Relaxed crystal structures

AuBiAs (P213), relaxed in r2SCAN:
{"group": "P2_13", "cell": {"a": 6.609}, "sites": [["Au", "4a", 0.0216, 0.0216, 0.0216], ["Bi", "4a", 0.3741, 0.3741, 0.3741], ["As", "4a", 0.617, 0.617, 0.617]]}

NiAsSe (P213), relaxed in r2SCAN:
{"group": "P2_13", "cell": {"a": 5.843}, "sites": [["Ni", "4a", 0.0041, 0.0041, 0.0041], ["As", "4a", 0.6218, 0.6218, 0.6218], ["Se", "4a", 0.3795, 0.3795, 0.3795]]}

PdSbAs (P213), relaxed in r2SCAN:
{"group": "P2_13", "cell": {"a": 6.28}, "sites": [["Pd", "4a", 0.0091, 0.0091, 0.0091], ["Sb", "4a", 0.3807, 0.3807, 0.3807], ["As", "4a", 0.6229, 0.6229, 0.6229]]}
